Relaxed point defects in GaAlS2 (C2/c)

Each is one defect in a periodic cell, named by the atoms that it adds and removes. Nearby atoms may have rearranged, and its site needn't be the most stable one. Unless it was free, the lattice is the bulk crystal's, which may come from another functional.

One Ga vacancy (Al16Ga15S32), relaxed in r2SCAN+rVV10:
63
Lattice="0 -10.1425 0 -10.1882 0 -0.1683 -7.894 0 -14.5674" pbc="T T T"
S -8.567 -8.261 -13.768
S -16.241 -5.714 -13.839
S -13.717 -3.122 -13.817
S -11.003 -0.784 -13.764
Ga -15.744 -1.019 -12.974
Ga -11.14 -6.162 -12.839
Ga -8.647 -3.332 -12.586
Al -14.869 -4.56 -12.504
Al -9.742 -9.636 -12.435
Al -7.283 -7.058 -12.376
Al -12.348 -1.979 -12.441
S -13.502 -5.849 -11.253
S -16.134 -8.278 -11.164
S -11.079 -8.312 -11.146
S -11.035 -3.205 -11.061
S -8.522 -0.791 -11.069
S -13.615 -0.637 -11.109
S -8.49 -5.732 -10.967
S -5.969 -3.271 -10.993
Al -7.287 -9.606 -9.759
Al -12.365 -4.549 -9.792
Al -14.857 -2.018 -9.815
Ga -13.464 -8.112 -9.672
Al -9.825 -7.085 -9.722
Ga -6.536 -6.332 -9.163
Ga -11.502 -1.185 -9.206
Ga -8.036 -2.828 -8.867
S -8.425 -8.229 -8.366
S -11.217 -5.91 -8.444
S -13.491 -3.143 -8.436
S -6.15 -0.865 -8.39
S -11.988 -9.244 -6.428
S -4.65 -7.022 -6.368
S -9.732 -1.94 -6.425
S -6.898 -4.159 -6.335
Ga -10.052 -7.313 -5.741
Ga -11.635 -3.899 -5.652
Ga -6.53 -8.911 -5.561
Ga -4.913 -2.176 -5.502
Al -10.878 -0.517 -5.077
Al -3.266 -8.122 -4.978
Al -5.772 -5.607 -5.017
Al -8.356 -3.049 -5.026
S -9.638 -9.358 -3.76
S -7.111 -6.929 -3.776
S -9.628 -4.43 -3.76
S -4.549 -4.289 -3.694
S -2.02 -1.862 -3.683
S -7.027 -1.824 -3.678
S -4.515 -9.485 -3.646
S -1.95 -6.901 -3.595
Al -10.871 -3.044 -2.463
Al -5.805 -8.113 -2.364
Al -3.281 -5.557 -2.358
Al -8.366 -0.496 -2.436
Ga -2.515 -8.837 -1.757
Ga -7.553 -3.867 -1.815
Ga -9.205 -7.29 -1.63
Ga -4.049 -2.165 -1.56
S -7.258 -9.235 -1.07
S -9.484 -1.929 -1.09
S -4.403 -6.982 -0.998
S -2.157 -4.159 -1.005
